Relaxed point defects in ZnRh2Se4 (Fd-3m)

Each is one defect in a periodic cell, named by the atoms that it adds and removes. Nearby atoms may have rearranged, and its site needn't be the most stable one. Unless it was free, the lattice is the bulk crystal's, which may come from another functional.

One Se vacancy (Rh16Se31Zn8, charge +2), loosely relaxed in r2SCAN:
55
Lattice="0 0 10.4544 0 -10.4544 0 10.4544 0 0" pbc="T T T"
Rh 5.229 -10.443 0.006
Rh 7.813 -7.837 0.011
Rh 0.01 -5.228 0.007
Rh 2.627 -2.642 0.021
Se 7.702 -10.326 0.128
Se 0.139 -2.763 0.135
Se 5.306 -7.957 0.156
Se 2.504 -5.156 0.153
Zn 0.942 -9.507 0.945
Zn 6.552 -3.906 1.315
Se 5.306 -10.298 2.493
Se 7.672 -7.973 2.48
Se 0.16 -5.14 2.494
Se 2.489 -2.778 2.482
Rh 7.812 -10.442 2.618
Rh 5.241 -7.812 2.642
Rh 2.655 -5.203 2.649
Rh 0.015 -2.641 2.621
Se 10.29 -0.167 2.75
Se 5.102 -5.354 2.761
Se 7.98 -2.477 2.756
Zn 9.134 -6.482 3.971
Zn 3.959 -1.338 3.961
Se 5.102 -7.688 5.101
Se 2.759 -5.345 5.108
Se 10.341 -2.48 5.105
Se 7.969 -0.11 5.111
Rh 0.011 -10.448 5.223
Rh 5.243 -5.215 5.233
Rh 7.859 -2.597 5.237
Se 2.505 -10.3 5.297
Se 0.159 -7.961 5.311
Rh 2.655 -7.804 5.25
Se 7.726 -5.075 5.378
Se 5.38 -2.737 5.382
Zn 6.551 -9.138 6.548
Zn 1.321 -3.906 6.548
Se 0.137 -10.318 7.688
Se 2.488 -7.969 7.675
Se 5.381 -5.075 7.712
Se 7.721 -2.734 7.718
Rh 2.626 -10.43 7.811
Rh 0.014 -7.832 7.81
Rh 7.861 -5.215 7.856
Rh 5.24 -2.599 7.858
Se 7.98 -7.696 7.976
Se 10.342 -5.349 7.975
Se 2.756 -2.471 7.979
Se 5.111 -0.118 7.969
Zn 3.959 -6.491 9.115
Zn 9.145 -1.321 9.132
Se 10.291 -7.702 10.284
Se 7.968 -5.344 10.342
Se 5.112 -2.481 10.339
Se 2.744 -0.171 10.282

One Zn vacancy (Rh16Se32Zn7, charge -2), loosely relaxed in r2SCAN:
55
Lattice="0 0 10.4544 0 -10.4544 0 10.4544 0 0" pbc="T T T"
Se 7.731 -10.324 0.126
Se 5.345 -7.979 0.13
Se 2.485 -5.121 0.126
Se 0.135 -2.732 0.129
Zn 6.541 -3.917 1.31
Se 5.346 -10.321 2.475
Se 7.728 -7.977 2.474
Se 0.138 -5.122 2.473
Se 2.48 -2.732 2.478
Rh 5.209 -7.832 2.621
Rh 2.629 -5.25 2.618
Rh 10.443 -2.603 2.618
Rh 7.866 -0.014 2.619
Se 2.734 -7.726 2.725
Se 5.105 -5.358 2.743
Se 7.97 -2.487 2.747
Se 10.344 -0.129 2.728
Zn 9.188 -6.579 3.872
Zn 3.885 -1.27 3.87
Se 5.107 -7.709 5.095
Se 2.738 -5.355 5.098
Se 10.33 -2.487 5.093
Se 7.964 -0.134 5.1
Rh 2.631 -7.836 5.202
Rh 5.228 -5.222 5.229
Rh 7.843 -2.624 5.231
Rh 10.446 -0.012 5.204
Se 2.485 -10.328 5.328
Se 0.138 -7.976 5.333
Se 7.725 -5.119 5.337
Se 5.351 -2.733 5.342
Zn 6.541 -9.145 6.536
Zn 1.316 -3.914 6.537
Se 0.135 -10.321 7.722
Se 2.481 -7.975 7.72
Se 5.351 -5.11 7.719
Se 7.723 -2.734 7.72
Rh 7.843 -5.223 7.831
Rh 5.232 -2.621 7.831
Rh 10.445 -7.833 7.852
Rh 2.624 -0.008 7.852
Se 7.971 -7.708 7.965
Se 10.33 -5.358 7.963
Se 2.747 -2.483 7.97
Se 5.103 -0.134 7.966
Zn 3.884 -6.58 9.182
Zn 9.189 -1.268 9.184
Se 10.342 -7.726 10.324
Se 7.964 -5.352 10.321
Se 5.104 -2.49 10.318
Se 2.723 -0.114 10.333
Rh 7.865 -7.831 10.438
Rh 10.446 -5.25 10.437
Rh 2.625 -2.596 10.446
Rh 5.206 -0.013 10.443

One Zn vacancy (Rh16Se32Zn7, charge -1, atomic moments summing to 0.8 μB), relaxed in r2SCAN:
55
Lattice="0 0 10.4544 0 -10.4544 0 10.4544 0 0" pbc="T T T"
Rh 0.006 -5.258 0.001
Se 7.73 -10.333 0.119
Se 5.346 -7.979 0.13
Se 2.494 -5.129 0.137
Se 0.135 -2.733 0.122
Zn 6.537 -3.919 1.306
Se 5.347 -10.321 2.472
Se 7.721 -7.974 2.477
Se 0.135 -5.119 2.484
Se 2.492 -2.722 2.469
Rh 5.204 -7.831 2.619
Rh 2.619 -5.245 2.63
Rh 0.006 -2.598 2.607
Rh 7.869 -0.012 2.61
Se 2.739 -7.726 2.727
Se 5.097 -5.357 2.741
Se 7.978 -2.488 2.737
Se 10.327 -0.13 2.728
Zn 9.157 -6.562 3.892
Zn 3.903 -1.276 3.887
Se 5.096 -7.71 5.094
Se 2.742 -5.345 5.109
Se 10.332 -2.483 5.09
Se 7.971 -0.124 5.096
Rh 0.005 -10.452 5.194
Rh 2.617 -7.825 5.208
Rh 5.232 -5.226 5.225
Rh 7.844 -2.614 5.222
Se 2.493 -10.316 5.323
Se 0.135 -7.969 5.335
Se 7.725 -5.106 5.345
Se 5.354 -2.739 5.347
Zn 6.535 -9.147 6.534
Zn 1.313 -3.914 6.54
Se 0.133 -10.332 7.719
Se 2.492 -7.983 7.731
Se 5.354 -5.105 7.712
Se 7.721 -2.744 7.709
Rh 7.844 -5.231 7.837
Rh 5.234 -2.618 7.834
Rh 0.004 -7.849 7.856
Rh 2.614 -0.015 7.852
Se 7.977 -7.716 7.963
Se 10.332 -5.366 7.97
Se 2.749 -2.489 7.964
Se 5.096 -0.133 7.963
Zn 3.902 -6.564 9.174
Zn 9.165 -1.289 9.165
Se 10.328 -7.723 10.323
Se 7.971 -5.357 10.327
Se 5.098 -2.489 10.319
Se 2.724 -0.114 10.337
Rh 7.868 -7.843 10.438
Rh 2.617 -2.599 10.438
Rh 5.202 -0.011 10.441

One Rh vacancy (Rh15Se32Zn8, charge -3), relaxed in r2SCAN:
55
Lattice="0 0 10.4544 0 -10.4544 0 10.4544 0 0" pbc="T T T"
Se 7.72 -10.335 0.114
Se 2.498 -5.092 0.147
Se 0.119 -2.743 0.113
Se 5.363 -7.968 0.153
Zn 1.346 -9.109 1.342
Zn 6.419 -4.015 1.258
Se 5.362 -10.296 2.484
Se 7.758 -7.945 2.507
Se 0.156 -5.084 2.481
Se 2.507 -2.701 2.505
Rh 5.266 -7.804 2.644
Rh 2.643 -5.195 2.638
Rh 0.002 -2.605 2.604
Rh 7.844 0 2.606
Se 7.95 -2.508 2.697
Se 10.333 -0.115 2.739
Se 2.789 -7.673 2.78
Se 5.135 -5.306 2.8
Zn 9.218 -6.429 4.023
Zn 4.035 -1.259 4.012
Se 5.135 -7.652 5.144
Se 2.761 -5.315 5.135
Se 10.296 -2.484 5.082
Se 7.957 -0.151 5.09
Rh 7.809 -2.642 5.189
Rh 0 0.001 5.224
Rh 2.644 -7.812 5.259
Se 7.693 -5.138 5.314
Se 5.319 -2.801 5.303
Se 2.498 -10.303 5.357
Se 0.158 -7.969 5.368
Zn 6.419 -9.195 6.433
Zn 1.237 -4.025 6.427
Se 5.318 -5.146 7.648
Se 0.121 -10.339 7.709
Se 7.669 -2.783 7.668
Se 2.507 -7.947 7.752
Rh 0 -7.85 7.846
Rh 7.809 -5.263 7.811
Rh 5.192 -2.647 7.803
Rh 2.611 0 7.841
Se 7.948 -7.756 7.945
Se 2.699 -2.51 7.942
Se 10.296 -5.37 7.966
Se 5.092 -0.155 7.964
Zn 9.108 -1.345 9.106
Zn 4.038 -6.434 9.195
Se 10.334 -7.713 10.336
Se 7.958 -5.359 10.302
Se 5.09 -2.488 10.295
Se 2.737 -0.116 10.333
Rh 7.844 -7.842 10.452
Rh 0.001 -5.228 10.451
Rh 2.608 -2.608 10.452
Rh 5.228 -0.001 10.451

One interstitial Se atom (Rh16Se33Zn8, charge -2), relaxed in r2SCAN:
57
Lattice="0 0 10.4544 0 -10.4544 0 10.4544 0 0" pbc="T T T"
Rh 7.804 -7.784 0.02
Rh 0.018 -5.18 0.035
Rh 2.689 -2.63 0.014
Rh 5.257 -10.413 0.069
Se 7.768 -10.278 0.19
Se 5.34 -7.933 0.231
Se 2.529 -5.104 0.233
Se 0.201 -2.713 0.175
Zn 0.362 -10.189 0.358
Se 1.44 -8.119 1.435
Zn 6.584 -3.849 1.355
Se 7.836 -7.934 2.519
Se 0.219 -5.073 2.535
Se 2.531 -2.654 2.518
Se 5.385 -10.253 2.55
Rh 7.875 -10.436 2.682
Rh 5.367 -7.754 2.731
Rh 0.026 -2.596 2.67
Se 10.316 -0.169 2.745
Se 5.224 -5.259 2.846
Rh 2.735 -5.135 2.753
Se 8.008 -2.457 2.805
Se 3.02 -7.525 3.036
Zn 9.274 -6.51 3.914
Zn 3.955 -1.227 3.944
Se 10.391 -2.424 5.147
Rh 0.072 -10.395 5.243
Se 5.222 -7.634 5.226
Se 2.83 -5.248 5.242
Se 8.029 -0.071 5.157
Se 0.226 -7.912 5.347
Rh 5.325 -5.149 5.327
Rh 7.91 -2.559 5.295
Se 2.558 -10.251 5.373
Rh 2.725 -7.747 5.384
Se 7.813 -5.049 5.403
Se 5.424 -2.672 5.418
Zn 6.581 -9.145 6.602
Zn 1.323 -3.846 6.607
Se 0.199 -10.303 7.737
Rh 0.008 -7.805 7.825
Se 5.408 -5.057 7.804
Se 7.798 -2.673 7.787
Se 2.51 -7.964 7.851
Rh 7.889 -5.164 7.889
Rh 5.31 -2.574 7.898
Rh 2.687 -0.015 7.862
Se 7.97 -7.659 7.981
Se 10.371 -5.306 8.003
Se 2.819 -2.485 8
Se 5.158 -0.094 8.035
Zn 3.909 -6.534 9.274
Zn 9.285 -1.203 9.254
Se 10.182 -7.63 10.201
Se 2.75 -0.205 10.303
Se 7.976 -5.291 10.379
Se 5.16 -2.444 10.386

One interstitial Se atom (Rh16Se33Zn8, charge -1, atomic moments summing to 0.8 μB), loosely relaxed in r2SCAN:
57
Lattice="0 0 10.4544 0 -10.4544 0 10.4544 0 0" pbc="T T T"
Rh 7.802 -7.775 0.013
Rh 0.01 -5.186 0.024
Rh 2.687 -2.631 0.017
Rh 5.266 -10.418 0.067
Se 7.768 -10.27 0.192
Se 5.337 -7.933 0.232
Se 2.525 -5.102 0.229
Se 0.199 -2.708 0.192
Zn 0.441 -10.159 0.428
Se 1.436 -8.09 1.442
Zn 6.584 -3.856 1.364
Se 7.836 -7.935 2.516
Se 0.221 -5.078 2.529
Se 2.53 -2.66 2.521
Se 5.384 -10.255 2.552
Rh 7.872 -10.441 2.683
Rh 5.37 -7.759 2.728
Rh 2.736 -5.136 2.749
Rh 0.025 -2.61 2.682
Se 5.223 -5.266 2.848
Se 8.005 -2.464 2.815
Se 10.303 -0.195 2.763
Se 3.027 -7.524 3.036
Zn 9.265 -6.503 3.917
Zn 3.958 -1.239 3.95
Se 5.221 -7.635 5.224
Se 2.834 -5.255 5.235
Se 10.383 -2.435 5.153
Se 8.025 -0.078 5.161
Rh 0.07 -10.401 5.254
Se 0.226 -7.916 5.347
Rh 5.325 -5.152 5.327
Rh 7.905 -2.561 5.297
Se 2.56 -10.254 5.374
Rh 2.721 -7.752 5.378
Se 7.809 -5.049 5.4
Se 5.422 -2.677 5.422
Zn 6.587 -9.136 6.599
Zn 1.339 -3.855 6.59
Se 0.196 -10.278 7.748
Se 2.516 -7.955 7.844
Rh 0.014 -7.783 7.817
Se 5.405 -5.053 7.802
Se 7.79 -2.676 7.784
Rh 7.884 -5.162 7.883
Rh 5.303 -2.572 7.901
Rh 2.686 -0.008 7.858
Se 7.973 -7.649 7.974
Se 10.362 -5.295 7.99
Se 2.818 -2.483 7.997
Se 5.16 -0.095 8.029
Zn 9.246 -1.228 9.234
Zn 3.917 -6.519 9.267
Se 10.173 -7.628 10.188
Se 2.768 -0.216 10.286
Se 7.972 -5.284 10.368
Se 5.16 -2.453 10.383

One interstitial Zn atom (Rh16Se32Zn9, charge +2), loosely relaxed in r2SCAN:
57
Lattice="0 0 10.4544 0 -10.4544 0 10.4544 0 0" pbc="T T T"
Rh 5.208 -10.419 0.006
Se 2.47 -5.182 0.041
Rh 10.431 -5.224 0.002
Se 7.705 -10.313 0.131
Se 5.345 -7.968 0.125
Se 0.109 -2.735 0.125
Zn 1.257 -9.139 1.316
Zn 4.226 -3.938 1.291
Zn 6.864 -3.915 1.316
Se 5.344 -10.319 2.488
Se 7.7 -7.976 2.48
Se 0.109 -5.097 2.49
Rh 7.829 -10.439 2.618
Rh 5.214 -7.866 2.608
Se 2.459 -2.67 2.554
Rh 10.436 -2.607 2.617
Rh 2.552 -5.273 2.672
Se 2.726 -7.725 2.751
Se 5.306 -5.409 2.798
Se 7.999 -2.439 2.784
Se 10.307 -0.123 2.755
Zn 9.128 -6.553 3.943
Zn 3.916 -1.243 3.983
Se 5.085 -7.718 5.106
Se 2.717 -5.354 5.125
Se 10.309 -2.47 5.101
Se 7.955 -0.113 5.11
Rh 10.439 -10.447 5.233
Rh 2.598 -7.837 5.226
Rh 7.831 -2.605 5.24
Rh 5.209 -5.221 5.258
Se 2.465 -10.311 5.365
Se 0.114 -7.969 5.359
Se 7.706 -5.092 5.365
Se 5.346 -2.739 5.357
Zn 6.53 -9.142 6.539
Zn 1.257 -3.909 6.543
Se 0.114 -10.319 7.711
Se 2.457 -7.984 7.692
Se 5.343 -5.099 7.709
Se 7.699 -2.745 7.703
Rh 2.598 -10.45 7.839
Rh 10.436 -7.84 7.837
Rh 7.83 -5.229 7.829
Rh 5.213 -2.615 7.809
Se 7.96 -7.713 7.967
Se 10.306 -5.362 7.969
Se 2.726 -2.47 7.954
Se 5.084 -0.118 7.964
Zn 3.918 -6.613 9.066
Zn 9.127 -1.282 9.127
Se 10.307 -7.711 10.316
Se 7.994 -5.387 10.29
Se 5.289 -2.424 10.266
Se 2.716 -0.1 10.322
Rh 2.555 -2.554 10.406
Rh 7.831 -7.848 10.452

One interstitial Zn atom (Rh16Se32Zn9, charge +1, atomic moments summing to 0.9 μB), loosely relaxed in r2SCAN:
57
Lattice="0 0 10.4544 0 -10.4544 0 10.4544 0 0" pbc="T T T"
Rh 10.437 -5.223 0
Se 7.704 -10.314 0.128
Se 5.344 -7.951 0.128
Se 2.479 -5.169 0.055
Se 0.112 -2.733 0.127
Zn 1.265 -9.138 1.317
Zn 4.254 -3.904 1.32
Zn 6.805 -3.911 1.316
Se 5.345 -10.345 2.482
Se 7.693 -7.981 2.483
Se 0.112 -5.097 2.49
Rh 7.828 -10.45 2.617
Rh 5.208 -7.881 2.617
Se 2.459 -2.662 2.561
Rh 10.434 -2.61 2.615
Rh 2.568 -5.268 2.673
Se 10.309 -0.125 2.748
Se 2.726 -7.726 2.752
Se 5.266 -5.44 2.824
Se 7.99 -2.454 2.77
Zn 9.125 -6.553 3.927
Zn 3.957 -1.253 3.972
Se 5.086 -7.723 5.113
Se 2.72 -5.359 5.13
Se 10.311 -2.476 5.1
Se 7.949 -0.117 5.11
Rh 10.436 -10.449 5.229
Rh 2.597 -7.844 5.23
Rh 7.829 -2.61 5.228
Rh 5.211 -5.228 5.265
Se 5.346 -2.741 5.334
Se 2.468 -10.32 5.36
Se 0.111 -7.969 5.359
Se 7.705 -5.099 5.365
Zn 6.51 -9.138 6.541
Zn 1.266 -3.909 6.542
Se 0.11 -10.321 7.708
Se 2.464 -7.977 7.701
Se 5.344 -5.096 7.726
Se 7.693 -2.739 7.698
Rh 2.596 -10.447 7.836
Rh 10.439 -7.841 7.839
Rh 7.83 -5.224 7.836
Rh 5.208 -2.607 7.798
Se 7.96 -7.711 7.966
Se 10.308 -5.361 7.967
Se 2.726 -2.471 7.951
Se 5.085 -0.111 7.954
Zn 3.954 -6.6 9.079
Zn 9.124 -1.296 9.128
Se 5.262 -2.399 10.238
Se 10.308 -7.71 10.32
Se 7.994 -5.377 10.302
Se 2.72 -0.094 10.32
Rh 5.21 -10.412 10.45
Rh 2.569 -2.552 10.409
Rh 7.83 -7.844 10.452

One interstitial Rh atom (Rh17Se32Zn8, charge +3), relaxed in r2SCAN:
57
Lattice="0 0 10.4544 0 -10.4544 0 10.4544 0 0" pbc="T T T"
Rh 5.191 -10.439 0.023
Rh 7.845 -7.84 0.003
Rh 0.023 -5.191 0.025
Se 7.693 -10.317 0.135
Se 5.366 -7.96 0.13
Se 2.587 -5.165 0.069
Se 0.078 -2.724 0.13
Zn 1.248 -9.141 1.317
Rh 4.324 -3.923 1.3
Zn 6.86 -3.935 1.316
Se 5.339 -10.329 2.491
Se 7.704 -7.978 2.484
Se 0.087 -5.091 2.495
Se 2.504 -2.71 2.518
Rh 7.825 -10.44 2.618
Rh 5.21 -7.855 2.599
Rh 10.436 -2.62 2.6
Rh 2.545 -5.29 2.666
Se 10.308 -0.132 2.748
Se 2.712 -7.754 2.759
Se 5.231 -5.447 2.826
Se 7.992 -2.442 2.781
Zn 9.119 -6.562 3.97
Zn 3.909 -1.245 3.981
Se 5.076 -7.713 5.106
Se 2.698 -5.36 5.137
Se 10.309 -2.476 5.089
Se 7.947 -0.116 5.108
Rh 10.428 -10.452 5.227
Rh 2.588 -7.84 5.227
Rh 5.195 -5.203 5.237
Rh 7.826 -2.605 5.237
Se 5.34 -2.735 5.346
Se 2.453 -10.314 5.366
Se 0.109 -7.977 5.369
Se 7.695 -5.088 5.362
Zn 6.529 -9.138 6.543
Zn 1.249 -3.909 6.529
Se 0.105 -10.31 7.704
Se 2.465 -7.982 7.697
Se 5.363 -5.096 7.716
Se 7.701 -2.742 7.7
Rh 2.583 -10.453 7.841
Rh 10.446 -7.832 7.845
Rh 7.844 -5.223 7.837
Rh 5.206 -2.627 7.821
Se 2.708 -2.469 7.924
Se 7.971 -7.707 7.973
Se 10.332 -5.349 7.976
Se 5.072 -0.119 7.967
Zn 3.965 -6.626 9.054
Zn 9.109 -1.255 9.114
Se 5.195 -2.393 10.223
Se 10.333 -7.697 10.327
Se 8.037 -5.379 10.299
Se 2.693 -0.086 10.321
Rh 2.539 -2.559 10.392

One interstitial Rh atom (Rh17Se32Zn8, charge +1), loosely relaxed in r2SCAN:
57
Lattice="0 0 10.4544 0 -10.4544 0 10.4544 0 0" pbc="T T T"
Rh 7.83 -7.843 0.001
Se 7.71 -10.321 0.121
Se 5.348 -7.936 0.146
Se 2.478 -5.107 0.116
Se 0.079 -2.741 0.131
Zn 1.255 -9.14 1.314
Rh 4.447 -3.891 1.32
Zn 6.872 -3.939 1.336
Se 5.348 -10.357 2.466
Se 7.699 -7.976 2.484
Se 0.092 -5.096 2.487
Se 2.459 -2.727 2.496
Rh 7.831 -10.442 2.612
Rh 5.212 -7.891 2.619
Rh 10.449 -2.605 2.625
Rh 2.597 -5.275 2.666
Se 2.718 -7.757 2.761
Se 8.009 -2.448 2.777
Se 10.315 -0.127 2.753
Se 5.091 -5.49 2.874
Zn 9.134 -6.546 3.918
Zn 3.903 -1.313 3.913
Se 5.09 -7.738 5.127
Se 10.318 -2.471 5.103
Se 7.95 -0.117 5.106
Rh 10.437 -10.447 5.231
Rh 2.602 -7.849 5.236
Se 2.716 -5.365 5.157
Rh 7.834 -2.611 5.236
Se 2.471 -10.33 5.348
Rh 5.219 -5.231 5.275
Se 5.352 -2.757 5.321
Se 0.118 -7.969 5.358
Se 7.711 -5.1 5.359
Zn 6.548 -9.136 6.544
Zn 1.258 -3.911 6.54
Se 0.113 -10.317 7.709
Se 2.47 -7.966 7.709
Se 5.346 -5.076 7.742
Se 7.703 -2.741 7.704
Rh 2.595 -10.438 7.828
Rh 10.445 -7.838 7.837
Rh 7.83 -5.225 7.834
Rh 5.216 -2.599 7.789
Se 2.719 -2.46 7.917
Se 5.083 -0.094 7.938
Se 7.966 -7.708 7.972
Se 10.319 -5.359 7.97
Zn 3.903 -6.542 9.137
Zn 9.134 -1.307 9.135
Se 5.056 -2.337 10.178
Se 10.32 -7.714 10.318
Se 8.011 -5.377 10.304
Se 2.712 -0.065 10.313
Rh 5.217 -10.403 10.442
Rh 2.588 -2.56 10.403
Rh 0.003 -5.235 10.451

One interstitial Rh atom (Rh17Se32Zn8, charge +2, atomic moments summing to 0.9 μB), loosely relaxed in r2SCAN:
57
Lattice="0 0 10.4544 0 -10.4544 0 10.4544 0 0" pbc="T T T"
Rh 5.205 -10.411 0.002
Rh 7.84 -7.844 0.001
Rh 10.453 -5.216 0.009
Se 7.7 -10.32 0.128
Se 5.357 -7.943 0.139
Se 2.52 -5.129 0.096
Se 0.081 -2.734 0.128
Zn 1.251 -9.138 1.316
Rh 4.395 -3.913 1.307
Zn 6.863 -3.925 1.319
Se 5.352 -10.346 2.475
Se 7.7 -7.977 2.483
Se 0.085 -5.097 2.49
Se 2.488 -2.714 2.511
Rh 7.836 -10.442 2.615
Rh 5.209 -7.881 2.611
Rh 10.442 -2.615 2.611
Rh 2.578 -5.275 2.664
Se 10.318 -0.132 2.749
Se 2.713 -7.754 2.76
Se 8.002 -2.448 2.775
Se 5.113 -5.487 2.869
Zn 9.129 -6.555 3.941
Zn 3.916 -1.269 3.954
Se 5.086 -7.731 5.12
Se 10.318 -2.476 5.095
Se 7.955 -0.12 5.107
Rh 10.438 -10.451 5.228
Rh 2.598 -7.843 5.234
Se 2.704 -5.361 5.151
Rh 7.836 -2.611 5.234
Rh 5.208 -5.223 5.267
Se 5.353 -2.75 5.331
Se 2.466 -10.319 5.357
Se 0.116 -7.974 5.361
Se 7.703 -5.098 5.359
Zn 6.547 -9.138 6.542
Zn 1.252 -3.91 6.542
Se 0.115 -10.319 7.705
Se 2.464 -7.973 7.703
Se 5.356 -5.084 7.735
Se 7.702 -2.739 7.7
Rh 2.596 -10.443 7.833
Rh 10.442 -7.841 7.839
Rh 7.838 -5.223 7.834
Rh 5.21 -2.611 7.796
Se 2.714 -2.463 7.923
Se 5.084 -0.103 7.948
Se 7.967 -7.707 7.972
Se 10.324 -5.36 7.974
Zn 3.925 -6.578 9.098
Zn 9.127 -1.281 9.127
Se 5.1 -2.351 10.187
Se 10.326 -7.706 10.32
Se 8.012 -5.378 10.301
Se 2.701 -0.072 10.316
Rh 2.574 -2.56 10.404

Se in place of one Rh atom (Rh15Se33Zn8, charge +1), relaxed in r2SCAN:
56
Lattice="0 0 10.4544 0 -10.4544 0 10.4544 0 0" pbc="T T T"
Se 7.716 -10.331 0.121
Se 5.359 -7.981 0.127
Se 2.479 -5.097 0.132
Se 0.127 -2.741 0.124
Zn 1.302 -9.149 1.302
Zn 6.56 -3.89 1.251
Se 5.36 -10.323 2.469
Se 7.715 -7.974 2.477
Se 0.135 -5.089 2.473
Se 2.479 -2.735 2.479
Rh 5.226 -7.85 2.601
Se 5.084 -5.353 2.612
Rh 2.6 -5.225 2.601
Rh 10.453 -2.608 2.606
Rh 7.843 -0.002 2.606
Se 2.735 -7.715 2.732
Se 7.971 -2.482 2.729
Se 10.325 -0.128 2.741
Zn 9.198 -6.566 3.884
Zn 3.887 -1.251 3.882
Se 5.086 -7.838 5.097
Se 2.596 -5.363 5.087
Se 10.313 -2.476 5.087
Se 7.971 -0.135 5.094
Rh 2.602 -7.849 5.222
Se 5.224 -5.226 5.224
Rh 7.847 -2.604 5.218
Rh 10.452 -0.001 5.227
Se 5.363 -2.615 5.348
Se 2.479 -10.318 5.354
Se 0.137 -7.979 5.358
Se 7.853 -5.09 5.361
Zn 6.562 -9.199 6.563
Zn 1.251 -3.884 6.565
Se 0.127 -10.325 7.712
Se 2.479 -7.972 7.713
Se 7.714 -2.739 7.709
Rh 10.451 -7.843 7.839
Rh 7.847 -5.229 7.846
Se 5.363 -5.1 7.835
Rh 5.225 -2.603 7.845
Rh 2.61 0.001 7.843
Se 7.97 -7.718 7.969
Se 10.313 -5.361 7.977
Se 2.736 -2.481 7.971
Se 5.093 -0.129 7.978
Zn 9.145 -1.309 9.144
Zn 3.887 -6.567 9.197
Se 10.324 -7.713 10.32
Se 7.971 -5.358 10.315
Se 5.092 -2.473 10.319
Se 2.734 -0.125 10.327
Rh 7.842 -7.846 10.45
Rh 10.453 -5.227 10.453
Rh 2.61 -2.609 10.453
Rh 5.225 0 10.451

Se in place of one Rh atom (Rh15Se33Zn8, charge +3), loosely relaxed in r2SCAN:
56
Lattice="0 0 10.4544 0 -10.4544 0 10.4544 0 0" pbc="T T T"
Rh 2.61 -2.605 0.004
Se 7.712 -10.326 0.125
Se 5.358 -7.981 0.133
Se 2.477 -5.093 0.141
Se 0.131 -2.741 0.134
Zn 6.591 -3.859 1.236
Zn 1.281 -9.164 1.285
Se 5.359 -10.317 2.47
Se 7.707 -7.984 2.467
Se 0.133 -5.094 2.47
Se 2.476 -2.734 2.478
Rh 5.217 -7.832 2.619
Se 5.067 -5.361 2.635
Rh 2.614 -5.223 2.626
Rh -0.001 -2.614 2.613
Rh 7.841 -0.008 2.603
Se 2.726 -7.718 2.729
Se 7.976 -2.483 2.728
Se 10.32 -0.135 2.741
Zn 9.196 -6.609 3.844
Zn 3.854 -1.239 3.852
Se 5.069 -7.814 5.09
Se 2.628 -5.375 5.075
Se 10.314 -2.473 5.093
Se 7.974 -0.146 5.089
Rh 2.617 -7.823 5.224
Se 5.226 -5.226 5.224
Rh 7.832 -2.631 5.218
Rh 10.453 0 5.226
Se 2.478 -10.309 5.359
Se 0.135 -7.981 5.355
Se 7.826 -5.079 5.372
Se 5.381 -2.638 5.357
Zn 6.596 -9.216 6.595
Zn 1.252 -3.847 6.605
Se 0.131 -10.317 7.71
Se 2.475 -7.972 7.714
Se 7.725 -2.738 7.714
Rh 2.609 -10.447 7.846
Rh 10.452 -7.838 7.835
Rh 7.833 -5.233 7.819
Se 5.381 -5.09 7.812
Rh 5.234 -2.617 7.829
Se 7.975 -7.722 7.969
Se 10.314 -5.358 7.977
Se 2.743 -2.471 7.979
Se 5.09 -0.133 7.978
Zn 3.854 -6.599 9.21
Zn 9.167 -1.29 9.162
Se 10.318 -7.71 10.313
Se 7.973 -5.361 10.305
Se 5.091 -2.473 10.314
Se 2.738 -0.128 10.323
Rh 7.84 -7.848 10.443
Rh 10.452 -5.225 10.45
Rh 5.225 0 10.451

Se in place of one Rh atom (Rh15Se33Zn8, charge +2, atomic moments summing to 0.8 μB), relaxed in r2SCAN:
56
Lattice="0 0 10.4544 0 -10.4544 0 10.4544 0 0" pbc="T T T"
Rh 2.61 -2.608 -0.001
Se 7.715 -10.327 0.124
Se 5.358 -7.981 0.129
Se 2.479 -5.095 0.134
Se 0.129 -2.741 0.13
Zn 6.584 -3.864 1.242
Zn 1.291 -9.158 1.291
Se 5.359 -10.322 2.469
Se 7.709 -7.977 2.473
Se 0.136 -5.091 2.472
Se 2.477 -2.739 2.476
Rh 5.22 -7.842 2.609
Se 5.078 -5.359 2.623
Rh 2.611 -5.229 2.612
Rh 10.453 -2.61 2.609
Rh 7.842 -0.001 2.605
Se 2.731 -7.719 2.731
Se 7.974 -2.479 2.732
Se 10.322 -0.131 2.74
Zn 9.201 -6.594 3.857
Zn 3.862 -1.245 3.858
Se 5.08 -7.827 5.092
Se 2.611 -5.369 5.079
Se 10.311 -2.474 5.09
Se 7.972 -0.139 5.093
Rh 2.613 -7.836 5.222
Se 5.225 -5.226 5.224
Rh 7.837 -2.617 5.222
Rh 10.453 0.001 5.225
Se 2.479 -10.314 5.356
Se 0.138 -7.979 5.358
Se 7.84 -5.084 5.366
Se 5.37 -2.625 5.353
Zn 6.586 -9.209 6.588
Zn 1.248 -3.861 6.589
Se 0.128 -10.322 7.709
Se 2.475 -7.974 7.711
Se 7.718 -2.736 7.713
Rh 2.608 -10.452 7.844
Rh 10.451 -7.843 7.839
Rh 7.838 -5.227 7.834
Se 5.37 -5.095 7.825
Rh 5.229 -2.612 7.836
Se 7.973 -7.717 7.972
Se 10.312 -5.362 7.976
Se 2.74 -2.477 7.974
Se 5.091 -0.132 7.978
Zn 3.862 -6.592 9.204
Zn 9.158 -1.297 9.155
Se 10.321 -7.711 10.318
Se 7.971 -5.358 10.311
Se 5.092 -2.472 10.316
Se 2.737 -0.127 10.324
Rh 7.841 -7.846 10.45
Rh 10.452 -5.226 10.452
Rh 5.226 0 10.451
